Relaxed surfaces of Na3CuSb2Nb2O12 (R-3)

Miller indices refer to the conventional cell with roughly a = 5.3 Å, c = 62.3 Å. A slab's termination, or an adsorbate's site, needn't be the most stable one. Unless it was free, the lattice is the bulk crystal's, which may come from another functional.

A (0001) slab (2 Cu, 6 Na, 4 Nb, 24 O and 4 Sb atoms), relaxed in r2SCAN:
40
Lattice="5.3229 0 0 -2.6615 4.6098 0 0 0 34.3574" pbc="T T F"
Na 0.006 0.07 7.689
O 2.069 0.091 8.494
O -1.047 1.847 8.494
O 1.657 2.88 8.491
Sb 0.008 3.142 9.545
Sb 2.667 1.605 9.663
O 3.393 0.036 10.709
O 0.948 1.772 10.71
O -1.656 3.014 10.716
Cu -0.004 0.033 11.671
Na -0.003 3.098 12.582
O 1.551 0.271 13.462
O 4.33 1.236 13.456
O 2.097 3.149 13.465
Nb 2.665 1.553 14.302
Nb 0.001 0.013 14.884
O 3.645 0.281 15.706
O 1.076 1.331 15.71
O 3.269 3.033 15.71
Na 0.005 3.089 16.826
Na 2.663 1.545 17.556
O -0.604 1.598 18.671
O 1.591 3.301 18.672
O -0.974 4.352 18.679
Nb 0.006 0.008 19.497
Nb 0.003 3.074 20.081
O 0.566 1.477 20.916
O -1.663 3.392 20.924
O 1.122 4.351 20.926
Na 2.667 1.525 21.79
Cu 2.636 4.569 22.709
O 4.293 1.581 23.661
O 1.69 2.825 23.668
O -0.754 4.559 23.666
Sb -0.03 2.991 24.716
Sb 2.628 1.452 24.832
O 0.977 1.713 25.884
O 3.684 2.745 25.885
O 0.567 4.503 25.885
Na 2.629 4.521 26.691

A (0001) slab with CO added as an adsorbate (1 C, 2 Cu, 6 Na, 4 Nb, 25 O and 4 Sb atoms), relaxed in r2SCAN with the first 11 atoms held:
42
Lattice="5.3229 0 0 -2.6615 4.6098 0 0 0 34.3574" pbc="T T F"
Na 5.029 0.343 6.378
O 1.772 0.362 7.181
O 3.981 2.125 7.188
O 1.358 3.152 7.184
Sb -0.29 3.419 8.244
Sb 2.371 1.875 8.347
O 3.098 0.307 9.395
O 0.657 2.034 9.394
O 3.366 3.284 9.414
Cu 5.036 0.221 10.383
Na -0.068 3.12 11.315
O 4.296 1.183 12.138
O 1.528 0.243 12.225
O 2.042 3.11 12.235
Nb 2.641 1.523 13.044
Nb 2.651 4.593 13.617
O 3.636 0.28 14.442
O 3.265 3.013 14.448
O 1.056 1.309 14.452
Na -0.005 3.07 15.57
Na 2.65 1.536 16.291
O -0.62 1.592 17.412
O 1.583 3.294 17.41
O -0.991 4.331 17.417
Nb 5.315 0.008 18.24
Nb -0.003 3.077 18.819
O 0.583 1.485 19.639
O 1.113 4.356 19.644
O -1.661 3.412 19.702
Na 2.696 1.502 20.542
Cu -2.485 4.47 21.463
O -0.821 1.464 22.418
O 1.893 2.707 22.432
O -0.546 4.444 22.432
Sb 0.176 2.873 23.477
Sb 2.841 1.331 23.591
O 1.187 1.593 24.647
O -1.432 2.629 24.646
O 0.778 4.385 24.648
Na -2.484 4.404 25.519
C 1.74 2.657 27.294
O 1.181 1.802 27.773
